Relaxed structures from a DFT study of an adlayer of SiH on Mo/Si-terminated tetragonal MoSi2(110)

They can include metastable forms and reference structures, such as a clean host or a free molecule. Learned potentials proposed many of the starting structures, and made any amorphous part.

A slab (H17Mo28Si73), relaxed in rev-vdW-DF2 with the first 42 atoms held:
118
Lattice="12.0174 0 0 -6.0044 10.4182 0 0 0 25" pbc="T T F"
Si 10.746 0.245 6
Mo 8.155 0.744 6
Si 5.564 1.243 6
Si 3.021 1.733 6
Mo 0.43 2.232 6
Si 9.857 2.732 6
Si 7.314 3.222 6
Mo 4.723 3.721 6
Si 2.132 4.22 6
Si -0.411 4.71 6
Mo -3.002 5.209 6
Si 6.424 5.708 6
Si 3.881 6.198 6
Mo 1.29 6.697 6
Si -1.301 7.197 6
Si -3.844 7.686 6
Mo 5.583 8.186 6
Si 2.992 8.685 6
Si 0.449 9.175 6
Mo -2.142 9.674 6
Si -4.733 10.173 6
Mo 0 0 8.274
Si 9.426 0.499 8.274
Si 6.884 0.989 8.274
Mo 4.293 1.488 8.274
Si 1.702 1.988 8.274
Si -0.841 2.477 8.274
Mo 8.585 2.977 8.274
Si 5.994 3.476 8.274
Si 3.451 3.966 8.274
Mo 0.86 4.465 8.274
Si -1.731 4.964 8.274
Si 7.744 5.454 8.274
Mo 5.153 5.953 8.274
Si 2.562 6.452 8.274
Si 0.019 6.942 8.274
Mo -2.572 7.441 8.274
Si 6.854 7.941 8.274
Si 4.312 8.431 8.274
Mo 1.721 8.93 8.274
Si -0.871 9.429 8.274
Si -3.413 9.919 8.274
Si 10.734 0.258 10.513
Si 3.025 1.738 10.537
Mo 0.424 2.237 10.527
Si 9.851 2.737 10.548
Si 2.144 4.198 10.548
Si -0.411 4.707 10.513
Si 6.404 5.714 10.469
Si 3.873 6.2 10.513
Si -1.284 7.194 10.544
Si -3.836 7.701 10.54
Mo 5.582 8.179 10.526
Si 2.997 8.689 10.546
Si -4.722 10.176 10.503
Mo 8.14 0.745 10.61
Si 5.556 1.239 10.579
Si 7.308 3.208 10.578
Mo 4.725 3.705 10.588
Mo -2.992 5.203 10.579
Mo 1.293 6.713 10.552
Si 0.469 9.165 10.564
Mo -2.12 9.682 10.605
Si 7.617 5.523 12.612
Mo 0.006 0.008 12.672
Si 1.697 1.933 12.72
Mo 0.851 4.444 12.723
Si 2.59 6.409 12.727
Si 9.492 0.533 12.756
Si -0.852 2.504 12.82
Si 5.974 3.469 12.821
Si -1.634 4.94 12.781
Mo 5.155 5.96 12.786
Si 0.022 6.9 12.816
Si 6.831 7.939 12.826
Si 4.345 8.455 12.759
Si -0.831 9.398 12.801
Si -3.502 9.891 12.793
Si 6.846 0.949 12.925
Si 3.468 4.035 12.918
Mo -2.55 7.403 12.87
Mo 4.243 1.4 12.997
Mo 8.557 3.05 12.971
Mo 1.844 8.92 13.042
Si 8.89 5.367 14.587
Si 3.079 2.861 14.925
Si 0.696 3.143 14.946
Si 1.475 5.601 14.94
Si 5.824 9.073 14.879
Si -0.442 1.099 15.018
Si 6.4 5.615 14.994
Si 3.817 6.071 15.041
Si -3.889 8.234 14.958
Si 7.735 0.181 15.102
Si 5.644 1.604 15.113
Si -2.548 10.294 15.068
Si 9.378 1.835 15.183
Si 0.872 7.824 15.166
Si -1.391 8.173 15.174
Si 3.559 8.389 15.203
Si 7.096 3.413 15.3
H -2.515 5.219 15.947
H 2.827 0.669 16.202
H 3.946 2.9 16.183
H -0.043 3.604 16.179
H 6.322 6.454 16.243
H 1.452 4.998 16.329
H 4.244 5.353 16.302
H 0.03 0.9 16.44
H 5.157 0.967 16.402
H -3.856 7.72 16.372
H 6.187 9.145 16.36
H 1.131 10.07 16.38
H 9.528 2.498 16.528
H -1.738 7.503 16.484
H 3.306 9.101 16.515
H 1.248 8.068 16.609
H 7.613 3.41 16.712

A slab (H17Mo28Si73), relaxed in rev-vdW-DF2 with the first 42 atoms held:
118
Lattice="12.0174 0 0 -6.0044 10.4182 0 0 0 25" pbc="T T F"
Si 10.746 0.245 6
Mo 8.155 0.744 6
Si 5.564 1.243 6
Si 3.021 1.733 6
Mo 0.43 2.232 6
Si 9.857 2.732 6
Si 7.314 3.222 6
Mo 4.723 3.721 6
Si 2.132 4.22 6
Si -0.411 4.71 6
Mo -3.002 5.209 6
Si 6.424 5.708 6
Si 3.881 6.198 6
Mo 1.29 6.697 6
Si -1.301 7.197 6
Si -3.844 7.686 6
Mo 5.583 8.186 6
Si 2.992 8.685 6
Si 0.449 9.175 6
Mo -2.142 9.674 6
Si -4.733 10.173 6
Mo 0 0 8.274
Si 9.426 0.499 8.274
Si 6.884 0.989 8.274
Mo 4.293 1.488 8.274
Si 1.702 1.988 8.274
Si -0.841 2.477 8.274
Mo 8.585 2.977 8.274
Si 5.994 3.476 8.274
Si 3.451 3.966 8.274
Mo 0.86 4.465 8.274
Si -1.731 4.964 8.274
Si 7.744 5.454 8.274
Mo 5.153 5.953 8.274
Si 2.562 6.452 8.274
Si 0.019 6.942 8.274
Mo -2.572 7.441 8.274
Si 6.854 7.941 8.274
Si 4.312 8.431 8.274
Mo 1.721 8.93 8.274
Si -0.871 9.429 8.274
Si -3.413 9.919 8.274
Si 10.759 0.24 10.522
Si 5.533 1.236 10.465
Si 3.01 1.728 10.535
Si 9.866 2.732 10.522
Si 7.347 3.233 10.471
Si 2.132 4.227 10.514
Si -0.419 4.708 10.537
Si -1.299 7.194 10.53
Mo 8.17 0.744 10.576
Mo 0.423 2.217 10.573
Mo 4.717 3.723 10.58
Mo -2.998 5.201 10.55
Si 6.436 5.72 10.569
Si 3.889 6.207 10.56
Mo 1.309 6.698 10.59
Si -3.851 7.696 10.559
Mo 5.575 8.196 10.598
Si 2.99 8.683 10.554
Si 0.436 9.16 10.566
Mo -2.149 9.683 10.557
Si -4.734 10.175 10.59
Si 6.74 1.004 12.584
Si 6.133 3.474 12.59
Si 9.495 0.503 12.758
Si 1.73 1.992 12.777
Si -0.86 2.508 12.761
Si 3.376 3.976 12.77
Mo 0.866 4.432 12.779
Si -1.754 4.994 12.8
Si 7.79 5.475 12.834
Si 0.002 6.95 12.773
Mo -2.555 7.453 12.796
Si 6.864 7.92 12.843
Si 4.277 8.396 12.819
Si -0.916 9.43 12.823
Si -3.374 9.91 12.838
Mo 4.309 1.539 12.878
Mo 8.562 2.949 12.861
Mo 5.192 5.882 12.91
Si 2.577 6.35 12.86
Mo 1.663 9.008 12.885
Mo 0.006 0.071 13.017
Si 7.986 0.879 14.571
Si 4.907 3.705 14.601
Si -2.059 3.712 14.923
Si -0.239 5.31 14.94
Si 2.267 7.494 14.86
Si 5.055 9.157 15.047
Si 5.584 1.011 15.084
Si 2.921 1.393 15.118
Si 1.522 3.325 15.08
Si 7.297 3.419 15.079
Si 6.789 5.794 15.13
Si -3.864 7.743 15.148
Si -0.373 1.962 15.157
Si -1.295 7.401 15.205
Si 0.28 9.15 15.192
Si -4.582 9.996 15.21
Si 4.478 6.946 15.262
H 8.629 0.724 15.911
H 1.39 6.759 15.857
H 4.338 3.9 15.971
H 4.135 9.908 15.964
H 9.312 4.067 16.247
H 2.093 4.071 16.258
H 10.991 1.337 16.364
H 0.146 4.938 16.357
H 5.523 1.471 16.512
H 3.406 1.645 16.523
H 7.489 2.939 16.491
H 0.994 9.187 16.533
H 6.299 5.704 16.558
H 4.26 6.373 16.641
H -3.577 7.614 16.626
H -5.216 10.211 16.588
H -1.485 7.138 16.679

A slab (H17Mo28Si73), relaxed in rev-vdW-DF2 with the first 42 atoms held:
118
Lattice="12.0174 0 0 -6.0044 10.4182 0 0 0 25" pbc="T T F"
Si 10.746 0.245 6
Mo 8.155 0.744 6
Si 5.564 1.243 6
Si 3.021 1.733 6
Mo 0.43 2.232 6
Si 9.857 2.732 6
Si 7.314 3.222 6
Mo 4.723 3.721 6
Si 2.132 4.22 6
Si -0.411 4.71 6
Mo -3.002 5.209 6
Si 6.424 5.708 6
Si 3.881 6.198 6
Mo 1.29 6.697 6
Si -1.301 7.197 6
Si -3.844 7.686 6
Mo 5.583 8.186 6
Si 2.992 8.685 6
Si 0.449 9.175 6
Mo -2.142 9.674 6
Si -4.733 10.173 6
Mo 0 0 8.274
Si 9.426 0.499 8.274
Si 6.884 0.989 8.274
Mo 4.293 1.488 8.274
Si 1.702 1.988 8.274
Si -0.841 2.477 8.274
Mo 8.585 2.977 8.274
Si 5.994 3.476 8.274
Si 3.451 3.966 8.274
Mo 0.86 4.465 8.274
Si -1.731 4.964 8.274
Si 7.744 5.454 8.274
Mo 5.153 5.953 8.274
Si 2.562 6.452 8.274
Si 0.019 6.942 8.274
Mo -2.572 7.441 8.274
Si 6.854 7.941 8.274
Si 4.312 8.431 8.274
Mo 1.721 8.93 8.274
Si -0.871 9.429 8.274
Si -3.413 9.919 8.274
Si 10.749 0.269 10.534
Si 5.559 1.238 10.549
Mo 0.437 2.235 10.529
Si 9.87 2.735 10.541
Si 2.143 4.213 10.512
Si -0.444 4.712 10.544
Mo 1.296 6.713 10.539
Si -1.304 7.185 10.504
Si -3.862 7.68 10.521
Si 0.445 9.164 10.537
Si -4.726 10.189 10.528
Mo 8.147 0.717 10.588
Si 3.024 1.733 10.554
Si 7.317 3.207 10.553
Mo 4.732 3.711 10.59
Mo 8.995 5.203 10.557
Si 6.414 5.713 10.56
Si 3.891 6.192 10.568
Mo 5.571 8.18 10.589
Si 2.976 8.679 10.56
Mo -2.136 9.704 10.556
Mo 0.861 4.457 12.69
Si -0.043 6.864 12.693
Mo -2.582 7.432 12.687
Si -0.866 9.425 12.747
Si -3.449 9.897 12.747
Mo 0.015 0.049 12.769
Si 9.508 0.459 12.783
Si 6.848 0.97 12.826
Si 1.666 2.066 12.786
Si -0.838 2.521 12.781
Mo 8.586 2.951 12.774
Si 6.007 3.458 12.814
Si 3.425 4.001 12.787
Si 7.751 5.389 12.798
Si 2.524 6.416 12.771
Si 6.947 8.039 12.778
Si 4.29 8.431 12.79
Mo 4.271 1.484 12.985
Si -1.74 4.922 13.009
Mo 5.107 5.911 13.016
Mo 1.664 8.858 12.991
Si 1.069 1.009 14.916
Si 9.193 1.432 14.887
Si -0.496 5.113 14.942
Si -3.519 6.561 14.928
Si 6.325 7.412 14.912
Si -1.92 8.382 14.945
Si 3.013 2.646 14.958
Si 7.346 0.054 15.061
Si 5.77 1.962 15.065
Si 7.67 3.477 15.052
Si 1.921 4.723 15.054
Si 0.207 7.466 15.134
Si 5.259 9.506 15.076
Si 3.314 0.1 15.197
Si 3.609 6.321 15.227
Si 3.09 8.58 15.164
Si 5.864 4.912 15.319
H 10.306 1.777 15.822
H 4.775 3.916 15.777
H -2.954 5.535 15.875
H 0.364 1.792 15.989
H -0.827 4.204 16.102
H -2.819 7.704 16.112
H 0.511 10.015 16.232
H 3.289 2.439 16.424
H 0.927 7.614 16.449
H 5.635 10.094 16.427
H 5.361 1.782 16.502
H 8.243 3.316 16.45
H 1.477 4.458 16.484
H 2.61 9.014 16.539
H 3.778 0.439 16.585
H 6.188 5.594 16.64
H 4.055 6.05 16.645

A slab (H21Mo28Si77), relaxed in rev-vdW-DF2 with the first 42 atoms held:
126
Lattice="12.0174 0 0 -6.0044 10.4182 0 0 0 25" pbc="T T F"
Si 10.746 0.245 6
Mo 8.155 0.744 6
Si 5.564 1.243 6
Si 3.021 1.733 6
Mo 0.43 2.232 6
Si 9.857 2.732 6
Si 7.314 3.222 6
Mo 4.723 3.721 6
Si 2.132 4.22 6
Si -0.411 4.71 6
Mo -3.002 5.209 6
Si 6.424 5.708 6
Si 3.881 6.198 6
Mo 1.29 6.697 6
Si -1.301 7.197 6
Si -3.844 7.686 6
Mo 5.583 8.186 6
Si 2.992 8.685 6
Si 0.449 9.175 6
Mo -2.142 9.674 6
Si -4.733 10.173 6
Mo 0 0 8.274
Si 9.426 0.499 8.274
Si 6.884 0.989 8.274
Mo 4.293 1.488 8.274
Si 1.702 1.988 8.274
Si -0.841 2.477 8.274
Mo 8.585 2.977 8.274
Si 5.994 3.476 8.274
Si 3.451 3.966 8.274
Mo 0.86 4.465 8.274
Si -1.731 4.964 8.274
Si 7.744 5.454 8.274
Mo 5.153 5.953 8.274
Si 2.562 6.452 8.274
Si 0.019 6.942 8.274
Mo -2.572 7.441 8.274
Si 6.854 7.941 8.274
Si 4.312 8.431 8.274
Mo 1.721 8.93 8.274
Si -0.871 9.429 8.274
Si -3.413 9.919 8.274
Si 10.762 0.263 10.547
Si 5.557 1.235 10.541
Si 3.034 1.723 10.527
Mo 0.451 2.267 10.549
Si 9.871 2.734 10.516
Si 7.325 3.22 10.512
Si 2.136 4.221 10.511
Si -0.4 4.712 10.501
Si 6.411 5.709 10.504
Si 3.88 6.199 10.512
Si -1.311 7.196 10.51
Si -3.855 7.686 10.514
Si 2.973 8.702 10.529
Si 0.452 9.181 10.543
Si -4.745 10.172 10.548
Mo 8.163 0.77 10.575
Mo 4.729 3.729 10.581
Mo 9.013 5.207 10.586
Mo 1.288 6.694 10.583
Mo 5.566 8.171 10.569
Mo -2.152 9.65 10.573
Si -0.874 2.454 12.728
Si 6.089 3.451 12.716
Si 3.364 3.972 12.697
Si -1.633 4.925 12.683
Si 7.65 5.474 12.69
Si 2.639 6.427 12.705
Si -0.081 6.954 12.711
Si 6.912 7.929 12.719
Si 4.226 8.438 12.742
Si 9.454 0.504 12.805
Si 6.859 0.998 12.79
Si 1.741 1.961 12.761
Si -0.86 9.409 12.788
Si -3.448 9.892 12.803
Mo 8.612 3.026 12.89
Mo 0.869 4.495 12.913
Mo -2.594 7.38 12.868
Mo 5.145 5.929 12.977
Mo 4.313 1.58 13.207
Mo 1.677 8.824 13.195
Mo 5.995 10.329 13.287
Si 9.022 5.181 14.649
Si 4.697 3.665 14.694
Si 1.291 6.738 14.698
Si 0.372 1.967 14.783
Si 5.584 8.264 14.757
Si 8.084 0.393 14.856
Si -2.092 10.014 14.864
Si -0.579 4.689 15.124
Si 6.617 5.678 15.143
Si 9.97 2.685 15.202
Si 7.238 3.261 15.183
Si 2.212 4.219 15.183
Si 3.738 6.15 15.184
Si -1.224 7.123 15.171
Si -3.922 7.678 15.211
Si 10.493 0.264 15.312
Si 5.833 1.28 15.268
Si 2.802 1.865 15.286
Si 3.157 8.527 15.297
Si 0.154 9.13 15.267
Si -4.5 10.05 15.31
H 4.786 3.727 16.202
H 9.04 5.155 16.166
H 1.189 6.684 16.207
H 0.308 2.143 16.294
H 5.684 8.158 16.269
H 8.062 0.537 16.384
H -2.062 9.9 16.395
H 1.856 4.344 16.642
H -0.264 4.683 16.596
H 6.259 5.736 16.603
H 4.136 6.051 16.632
H -1.514 7.098 16.649
H 5.482 1.348 16.731
H 3.194 1.806 16.739
H 9.712 2.811 16.683
H 7.571 3.251 16.653
H -3.644 7.526 16.686
H 2.747 8.567 16.744
H 0.496 9.067 16.733
H 10.847 0.183 16.774
H -4.849 10.144 16.772

A slab (H21Mo28Si77), relaxed in rev-vdW-DF2 with the first 42 atoms held:
126
Lattice="12.0174 0 0 -6.0044 10.4182 0 0 0 25" pbc="T T F"
Si 10.746 0.245 6
Mo 8.155 0.744 6
Si 5.564 1.243 6
Si 3.021 1.733 6
Mo 0.43 2.232 6
Si 9.857 2.732 6
Si 7.314 3.222 6
Mo 4.723 3.721 6
Si 2.132 4.22 6
Si -0.411 4.71 6
Mo -3.002 5.209 6
Si 6.424 5.708 6
Si 3.881 6.198 6
Mo 1.29 6.697 6
Si -1.301 7.197 6
Si -3.844 7.686 6
Mo 5.583 8.186 6
Si 2.992 8.685 6
Si 0.449 9.175 6
Mo -2.142 9.674 6
Si -4.733 10.173 6
Mo 0 0 8.274
Si 9.426 0.499 8.274
Si 6.884 0.989 8.274
Mo 4.293 1.488 8.274
Si 1.702 1.988 8.274
Si -0.841 2.477 8.274
Mo 8.585 2.977 8.274
Si 5.994 3.476 8.274
Si 3.451 3.966 8.274
Mo 0.86 4.465 8.274
Si -1.731 4.964 8.274
Si 7.744 5.454 8.274
Mo 5.153 5.953 8.274
Si 2.562 6.452 8.274
Si 0.019 6.942 8.274
Mo -2.572 7.441 8.274
Si 6.854 7.941 8.274
Si 4.312 8.431 8.274
Mo 1.721 8.93 8.274
Si -0.871 9.429 8.274
Si -3.413 9.919 8.274
Si 10.76 0.238 10.547
Si 5.562 1.238 10.543
Si 3.044 1.718 10.531
Si 9.862 2.733 10.513
Si 7.325 3.224 10.509
Si 2.13 4.214 10.508
Si -0.404 4.707 10.5
Si 6.408 5.71 10.502
Si 3.868 6.196 10.511
Mo 1.278 6.659 10.541
Si -1.305 7.195 10.51
Si -3.855 7.688 10.516
Mo 5.563 8.15 10.55
Si 2.974 8.681 10.534
Si -4.747 10.155 10.55
Mo 8.165 0.764 10.575
Mo 0.446 2.237 10.586
Mo 4.724 3.722 10.592
Mo 9.013 5.208 10.589
Si 0.461 9.171 10.554
Mo -2.145 9.657 10.587
Si 1.799 2 12.74
Si -0.911 2.511 12.709
Si 6.101 3.478 12.707
Si 3.36 4.027 12.696
Si -1.63 4.966 12.684
Si 7.646 5.506 12.688
Si 2.613 6.498 12.7
Si -0.03 6.997 12.713
Si 6.887 7.97 12.738
Si 9.478 0.531 12.782
Si 6.862 1.022 12.769
Si 4.276 8.47 12.778
Si -0.842 9.433 12.807
Si -3.432 9.92 12.812
Mo 8.607 3.039 12.904
Mo 0.856 4.468 12.943
Mo 5.134 5.926 12.92
Mo -2.587 7.395 12.89
Mo 4.335 1.614 13.123
Mo 0.037 0.147 13.255
Mo 1.726 8.988 13.29
Si -2.989 5.255 14.647
Si 0.412 2.224 14.742
Si 4.71 3.728 14.671
Si 1.327 6.886 14.723
Si 5.653 8.515 14.785
Si 8.136 0.551 14.867
Si -2.057 10.065 14.873
Si -0.57 4.8 15.144
Si 6.591 5.767 15.134
Si 9.964 2.782 15.197
Si 7.213 3.343 15.157
Si 2.269 4.325 15.155
Si 3.793 6.255 15.195
Si -1.208 7.201 15.187
Si -3.954 7.755 15.192
Si 10.558 0.401 15.317
Si 5.819 1.333 15.268
Si 2.857 1.928 15.263
Si 3.235 8.626 15.321
Si 0.187 9.213 15.304
Si -4.459 10.189 15.291
H 4.795 3.814 16.178
H -3.022 5.297 16.163
H 1.258 6.765 16.232
H 0.401 2.295 16.26
H 5.752 8.301 16.291
H 8.069 0.606 16.395
H -2.107 9.898 16.401
H 7.538 3.295 16.626
H 1.882 4.36 16.609
H -0.239 4.709 16.609
H 6.273 5.772 16.605
H 5.467 1.46 16.726
H 3.256 1.909 16.713
H 9.653 2.91 16.665
H 4.133 6.095 16.655
H -1.543 7.194 16.657
H -3.692 7.647 16.676
H 10.95 0.354 16.769
H 2.855 8.698 16.777
H 0.518 9.156 16.772
H -4.789 10.271 16.758

A slab (H21Mo28Si77), relaxed in rev-vdW-DF2 with the first 42 atoms held:
126
Lattice="12.0174 0 0 -6.0044 10.4182 0 0 0 25" pbc="T T F"
Si 10.746 0.245 6
Mo 8.155 0.744 6
Si 5.564 1.243 6
Si 3.021 1.733 6
Mo 0.43 2.232 6
Si 9.857 2.732 6
Si 7.314 3.222 6
Mo 4.723 3.721 6
Si 2.132 4.22 6
Si -0.411 4.71 6
Mo -3.002 5.209 6
Si 6.424 5.708 6
Si 3.881 6.198 6
Mo 1.29 6.697 6
Si -1.301 7.197 6
Si -3.844 7.686 6
Mo 5.583 8.186 6
Si 2.992 8.685 6
Si 0.449 9.175 6
Mo -2.142 9.674 6
Si -4.733 10.173 6
Mo 0 0 8.274
Si 9.426 0.499 8.274
Si 6.884 0.989 8.274
Mo 4.293 1.488 8.274
Si 1.702 1.988 8.274
Si -0.841 2.477 8.274
Mo 8.585 2.977 8.274
Si 5.994 3.476 8.274
Si 3.451 3.966 8.274
Mo 0.86 4.465 8.274
Si -1.731 4.964 8.274
Si 7.744 5.454 8.274
Mo 5.153 5.953 8.274
Si 2.562 6.452 8.274
Si 0.019 6.942 8.274
Mo -2.572 7.441 8.274
Si 6.854 7.941 8.274
Si 4.312 8.431 8.274
Mo 1.721 8.93 8.274
Si -0.871 9.429 8.274
Si -3.413 9.919 8.274
Si 10.757 0.235 10.529
Si 5.564 1.236 10.517
Si 3.013 1.737 10.514
Mo 0.425 2.253 10.546
Si 9.843 2.74 10.511
Si 7.317 3.209 10.548
Si 2.128 4.225 10.539
Si -0.396 4.721 10.525
Si 6.406 5.694 10.527
Si 3.89 6.186 10.541
Si -1.299 7.204 10.533
Si -3.838 7.681 10.502
Mo 5.583 8.163 10.533
Si 3.002 8.678 10.512
Si 0.457 9.178 10.507
Si -4.758 10.184 10.521
Mo 8.162 0.741 10.572
Mo 4.716 3.698 10.574
Mo -3.002 5.215 10.594
Mo 1.298 6.703 10.575
Mo -2.153 9.667 10.594
Si 6.819 1.006 12.733
Si 1.766 1.943 12.711
Si -0.956 2.471 12.698
Si -1.631 4.95 12.742
Si 7.636 5.502 12.733
Si 6.948 7.971 12.682
Si 4.25 8.498 12.711
Si -0.767 9.407 12.719
Si -3.492 9.946 12.743
Si 9.466 0.483 12.766
Mo 4.289 1.449 12.837
Si 5.984 3.473 12.794
Si 3.423 3.947 12.776
Si 2.607 6.486 12.771
Si 0.019 6.96 12.775
Mo 1.728 8.949 12.773
Mo 8.548 3.07 13.126
Mo 0.869 4.331 13.146
Mo -2.542 7.424 13.059
Mo 5.148 6.115 13.185
Mo -0.006 0.02 13.265
Si 0.332 2.207 14.707
Si 8.994 5.199 14.716
Si 5.7 8.238 14.709
Si -2.133 9.58 14.697
Si 8.163 0.98 14.753
Si 1.271 6.336 14.817
Si 4.745 4.143 14.854
Si 5.687 1.218 15.169
Si 3.028 1.717 15.223
Si 7.026 3.304 15.241
Si 2.357 4.035 15.245
Si 3.644 6.442 15.247
Si -1.027 7.165 15.201
Si -3.922 7.768 15.248
Si 0.372 9.208 15.192
Si 10.48 0.238 15.276
Si 9.961 2.704 15.272
Si -0.596 4.687 15.252
Si 6.618 5.798 15.274
Si 2.949 8.755 15.261
Si -4.485 10.201 15.277
H 0.502 2.163 16.21
H -2.973 5.229 16.235
H 5.484 8.294 16.205
H -1.937 9.563 16.207
H 7.982 0.925 16.268
H 1.202 6.517 16.339
H 4.77 3.979 16.379
H 10.888 0.196 16.725
H 5.514 1.161 16.669
H 3.405 1.659 16.682
H 9.579 2.858 16.718
H 7.369 3.267 16.707
H 2.027 4.16 16.709
H -0.215 4.57 16.703
H 6.233 5.921 16.724
H 3.971 6.3 16.71
H -1.365 7.2 16.669
H -3.529 7.611 16.69
H 2.649 8.782 16.743
H 0.464 9.255 16.701
H -4.891 10.26 16.725
